Relaxed point defects in C2HN7O6 (P21/c)

Each is one defect in a periodic cell, named by the atoms that it adds and removes. Nearby atoms may have rearranged, and its site needn't be the most stable one. Unless it was free, the lattice is the bulk crystal's, which may come from another functional.

B in place of one C atom (BC23H12N84O72, charge +2, atomic moments summing to 0.7 μB), loosely relaxed in r2SCAN+rVV10:
192
Lattice="6.7541 0 5.8347 10.7265 0 -5.8653 0 21.3639 0" pbc="T T T"
N 9.654 4.438 -5.176
B 11.135 4.429 -4.891
C 8.892 14.314 -4.76
N 10.026 15.046 -4.779
N 8.677 4.767 -4.673
O 10.718 19.481 -4.745
C 11.754 2.956 -4.62
N 9.726 11.957 -4.528
O 10.936 2.086 -4.18
O 8.188 8.728 -4.207
O 12.487 21.314 -4.224
C 8.73 13.05 -4.025
O 12.256 13.147 -3.808
O 12.414 7.53 -3.651
O 9.996 11.077 -3.725
H 11.363 15.375 -3.702
N 12.454 0.858 -3.574
N 11.135 5.082 -3.375
N 7.479 8.097 -3.445
N 8.782 2.169 -3.347
N 13.389 8.216 -3.349
N 6.042 15.99 -3.001
N 11.879 16.006 -3.038
O 8.741 1.274 -2.656
O 7.623 19.89 -2.748
N 10.275 5.271 -2.648
N 13.12 15.836 -2.625
N 7.301 15.87 -2.628
N 11.293 17.084 -2.561
O 13.656 19.705 -2.613
N 8.992 13.177 -2.505
N 5.438 17.068 -2.55
H 5.066 5.983 -2.219
O 6.398 10.229 -2.232
O 12.351 10.405 -2.239
O 4.113 13.847 -2.216
O 9.954 13.872 -2.212
O 10.023 8.212 -2.148
C 7.712 8.282 -1.934
N 7.558 16.923 -1.885
O 10.742 20.545 -1.902
O 4.795 20.565 -1.906
C 13.541 8.413 -1.82
N 3.315 8.822 -1.766
O 8.261 12.549 -1.76
O 14.111 12.557 -1.789
N 13.387 16.85 -1.835
C 6.411 17.633 -1.842
C 12.26 17.589 -1.801
N 9.087 8.907 -1.723
N 7.256 19.982 -1.591
N 14.986 8.853 -1.538
N 13.189 19.887 -1.502
N 6.66 9.358 -1.43
N 12.583 9.573 -1.392
O 6.093 2.034 -1.294
N 4.86 19.494 -1.325
N 10.763 19.486 -1.286
O 14.94 3.182 -1.249
C 7.617 7.018 -1.176
O 9.158 9.967 -1.15
O 11.584 1.753 -1.081
N 6.505 6.255 -1.111
C 13.17 7.172 -1.105
O 3.436 9.856 -1.146
O 15.143 9.977 -1.121
C 6.253 18.899 -1.109
H 11.016 7.331 -0.982
C 12.13 18.845 -1.045
O 3.942 18.825 -0.878
N 16.05 2.878 -0.821
O 4.371 3.292 -0.753
N 11.902 6.838 -0.764
H 3.094 16.588 -0.765
H 8.92 16.603 -0.761
H 14.786 16.569 -0.779
O 15.637 18.775 -0.846
O 9.815 18.865 -0.84
O 7.539 20.844 -0.771
O 9.994 3.226 -0.74
N 13.975 6.193 -0.735
O 13.421 20.798 -0.721
N 5.356 2.605 -0.517
N 10.886 2.466 -0.38
N 2.929 6.494 -0.427
N 8.613 6.517 -0.445
N 6.809 5.241 -0.332
O 6.28 9.187 -0.289
N 13.144 5.319 -0.19
N 11.892 5.664 -0.186
O 12.205 9.486 -0.233
O 0.64 9.23 -0.118
N 15.292 15.934 -0.12
N 3.603 15.95 -0.109
N 9.416 15.962 -0.101
N 1.193 5.344 0.044
N 8.06 5.426 0.041
O 5.195 12.087 0.143
O 10.986 12.14 0.119
H 13.469 4.426 0.223
N 2.499 5.465 0.24
O 16.85 12.081 0.156
N 3.016 14.86 0.334
N 8.818 14.875 0.336
N 14.688 14.855 0.329
N 4.846 16.11 0.302
N 10.656 16.115 0.321
N 16.535 16.087 0.29
N 0.725 18.833 0.387
N 6.509 18.771 0.419
O 4.261 0.508 0.527
N 12.367 18.703 0.48
H 8.581 4.791 0.696
O 7.468 18.073 0.709
O 1.698 18.167 0.706
O 7.891 2.52 0.784
O 13.333 18.011 0.767
O 9.922 0.356 0.895
O 13.419 2.625 0.87
C 5.596 2.389 0.995
O 2.362 11.387 1.044
O 14 11.39 1.047
C 11.129 2.379 1.134
O 2.261 2.774 1.137
H 3.529 4.528 1.077
O 8.133 11.39 1.063
C 3.985 14.325 1.071
C 9.776 14.335 1.083
N 5.111 15.068 1.057
N 10.907 15.071 1.079
N 6.992 1.804 1.214
O 11.632 19.328 1.222
O 5.781 19.405 1.163
N 12.553 1.864 1.312
N 4.838 11.967 1.299
N 10.617 11.978 1.268
N 4.59 1.276 1.411
N 2.44 12.466 1.61
N 8.223 12.474 1.614
N 14.081 12.47 1.609
N 10.182 1.243 1.68
N 4.391 4.476 1.709
O 8.908 8.698 1.69
O 7.075 0.739 1.787
O 12.716 0.789 1.845
C 5.443 3.638 1.774
C 10.953 3.66 1.842
O 3.464 8.764 1.794
C 3.839 13.057 1.805
C 9.626 13.057 1.801
N 9.807 4.374 1.873
O 10.884 11.073 2.042
O 13.171 13.157 2.047
O 13.316 7.332 2.098
O 5.12 11.096 2.106
O 7.32 13.169 2.056
H 12.287 15.342 2.187
H 6.47 15.361 2.157
O 7.359 7.267 2.298
N 11.926 4.246 2.537
N 4.584 5.491 2.512
N 8.293 8.042 2.505
O 4.286 1.283 2.589
N 6.329 4.122 2.635
N 10.062 5.438 2.601
O 9.854 1.391 2.841
N 6.976 16.002 2.815
N 11.32 5.326 2.977
O 8.547 19.809 2.994
N 5.738 5.23 3.052
N 8.221 15.854 3.223
N 4.108 13.188 3.326
N 9.904 13.155 3.322
N 6.379 17.086 3.26
O 10.935 8.164 3.5
O 5.066 13.888 3.615
H 6.182 5.862 3.748
O 7.325 10.176 3.725
C 8.647 8.231 3.982
N 8.476 16.896 3.981
C 7.343 17.628 3.998
O 5.68 20.565 4.004
O 5.102 7.999 4.063
O 9.182 12.511 4.062
N 8.179 19.99 4.137
N 7.664 9.34 4.536
N 5.791 19.478 4.545
O 6.099 2.043 4.635
C 7.197 18.908 4.703
C 8.587 6.992 4.795
O 8.438 20.917 4.888
N 7.478 6.303 5.076
